Relaxed surfaces of Mn2RhPb (I-4m2)

Miller indices refer to the conventional cell with roughly a = 4.0 Å, c = 7.6 Å. A slab's termination, or an adsorbate's site, needn't be the most stable one. Unless it was free, the lattice is the bulk crystal's, which may come from another functional.

A (112) slab (20 Mn, 10 Pb and 10 Rh atoms), relaxed in PBEsol:
40
Lattice="7.5618 0 0 -1.1998 7.2226 0 0 0 23.4784" pbc="T T F"
Pb 6.076 0.518 6.74
Pb 1.695 4.129 6.74
Mn 3.731 2.218 7.334
Mn 6.64 3.242 7.285
Mn -0.65 5.829 7.334
Mn 2.259 6.854 7.285
Rh 1.196 1.437 7.447
Rh 4.377 5.048 7.447
Rh 4.567 0.727 9.398
Mn 7.109 1.595 9.424
Mn 2.328 2.654 9.417
Rh 0.186 4.338 9.398
Mn 2.728 5.207 9.424
Mn 5.509 6.265 9.417
Pb 5.02 3.449 9.526
Pb 0.639 7.06 9.526
Rh 0.24 0.244 11.712
Mn 2.924 1.119 11.722
Pb 0.763 2.946 11.713
Rh 3.421 3.855 11.712
Mn 6.105 4.73 11.722
Pb 3.944 6.557 11.713
Mn 5.713 2.02 11.77
Mn 1.332 5.632 11.77
Pb 4.095 2.407 13.927
Pb -0.285 6.018 13.927
Mn 6.256 0.617 14.028
Rh 6.798 3.255 14.019
Mn 1.875 4.228 14.028
Rh 2.417 6.866 14.019
Mn 1.377 1.533 14.086
Mn 4.558 5.145 14.086
Mn 2.1 0.101 16.146
Rh 2.531 2.696 16.089
Mn 5.281 3.712 16.146
Rh 5.712 6.308 16.089
Mn 4.793 0.885 16.167
Mn 0.412 4.496 16.167
Pb -0.143 1.83 16.693
Pb 3.038 5.441 16.693

A (105) slab (16 Mn, 8 Pb and 8 Rh atoms, net moment 1 μB), relaxed in PBEsol with the first 12 atoms held:
32
Lattice="3.9627 0 0 1.9814 10.7484 0 0 0 25.5866" pbc="T T F"
Pb 1.981 3.186 10.768
Rh 1.981 9.524 11.148
Mn 3.963 5.097 11.547
Mn 1.981 0.597 11.821
Pb 1.981 6.986 12.213
Rh 3.963 2.575 12.594
Mn 3.963 8.897 12.993
Mn 1.981 4.397 13.266
Pb 3.963 0.037 13.659
Rh 3.963 6.375 14.04
Mn 1.981 1.948 14.438
Mn 1.981 8.197 14.712
Mn 3.963 2.211 6.998
Mn 1.981 4.314 7.527
Pb 3.963 6.403 7.633
Rh 1.981 1.953 8.421
Mn 3.963 3.765 8.874
Mn 1.981 8.11 8.946
Pb 3.963 10.096 9.065
Rh 1.981 5.698 9.695
Mn 3.963 1.22 10.137
Mn 3.963 7.526 10.337
Pb 3.963 3.879 15.173
Rh 3.963 10.089 15.506
Mn 1.981 5.937 15.569
Mn 3.963 1.217 16.26
Rh 1.981 2.981 16.828
Pb 3.963 7.473 17.049
Mn 1.981 9.626 17.05
Rh 1.981 5.516 17.853
Mn 3.963 3.937 18.152
Pb 1.981 0.659 18.35

A (114) slab (28 Mn, 14 Pb and 14 Rh atoms, net moment 1.9 μB), relaxed in PBEsol with the first 20 atoms held:
56
Lattice="7.5618 0 0 2.9535 10.3776 0 0 0 25.4345" pbc="T T F"
Rh 2.493 1.073 11.137
Rh 7.751 6.262 11.137
Mn 1.426 3.634 11.156
Mn 6.684 8.822 11.156
Pb 7.392 1.514 11.918
Mn 6.19 4.11 11.947
Pb 5.088 6.703 11.918
Mn 3.886 9.299 11.947
Mn 4.768 1.932 12.725
Rh 3.532 4.561 12.706
Mn 2.464 7.121 12.725
Rh 8.789 9.749 12.706
Mn 1.971 2.409 13.516
Pb 8.43 5.002 13.487
Mn 7.229 7.598 13.516
Pb 6.126 10.191 13.487
Mn 0.549 0.231 14.295
Rh 6.874 2.859 14.275
Mn 5.807 5.42 14.295
Rh 4.57 8.048 14.275
Pb 4.971 6.849 7
Mn 3.46 9.283 7.521
Mn 6.529 1.407 7.909
Mn 2.346 7.165 8.067
Rh 8.629 9.533 8.249
Rh 3.392 4.921 8.315
Pb 8.159 4.982 8.319
Pb 6.004 10.282 8.364
Mn 7.002 7.543 8.927
Mn 1.677 2.401 8.96
Mn 0.452 0.239 9.538
Mn 5.641 5.458 9.503
Rh 4.53 8.101 9.615
Rh 6.858 3.022 9.717
Pb 4.107 3.14 10.192
Mn 5.104 0.571 10.385
Mn 2.742 5.769 10.487
Pb 9.363 8.368 10.46
Mn 3.07 5.917 14.993
Pb 9.475 8.447 14.952
Mn 5.37 0.694 15.112
Pb 4.245 3.225 15.175
Rh 2.569 1.135 15.783
Rh 7.885 6.344 15.811
Mn 6.822 8.861 15.814
Mn 1.55 3.709 15.907
Mn 6.504 4.294 16.501
Mn 4.243 9.441 16.543
Pb 7.591 1.699 16.99
Pb 5.315 6.838 16.982
Rh 3.526 4.842 17.176
Rh 9.252 9.731 17.214
Mn 2.613 7.23 17.332
Mn 4.11 0.459 17.599
Mn 7.686 7.993 17.908
Pb 8.59 5.189 18.389

A (213) slab (16 Mn, 8 Pb and 8 Rh atoms, net moment 0.7 μB), relaxed in PBEsol with the first 12 atoms held:
32
Lattice="4.7116 0 0 1.6379 8.896 0 0 0 25.7375" pbc="T T F"
Pb 0.679 0.699 10.844
Mn 3.056 2.131 11.182
Mn 0.7 3.408 11.617
Rh 3.027 4.793 11.96
Pb 5.377 6.183 12.313
Mn 3.041 7.615 12.651
Mn 5.397 8.892 13.086
Rh 1.375 1.381 13.429
Pb 3.725 2.771 13.782
Mn 1.389 4.203 14.12
Mn 3.745 5.48 14.555
Rh 1.361 6.865 14.899
Mn 4.212 4.962 7.506
Pb 3.828 7.811 7.469
Rh 1.463 6.526 7.955
Mn 4.527 0.289 8.26
Mn 2.315 1.379 8.759
Rh 4.526 2.786 9.147
Pb 2.152 4.124 9.117
Mn 4.566 5.66 9.772
Mn 2.428 6.825 10.228
Rh 4.68 8.211 10.445
Pb 3.703 8.268 15.176
Mn 4.509 0.871 15.718
Mn 2.05 2.084 16.038
Rh 4.554 3.495 16.262
Mn 4.584 6.223 16.949
Pb 2.164 4.733 17.102
Mn 2.202 7.437 17.336
Rh 4.734 8.795 17.561
Mn 3.282 2.378 18.148
Pb 0.826 0.973 18.697
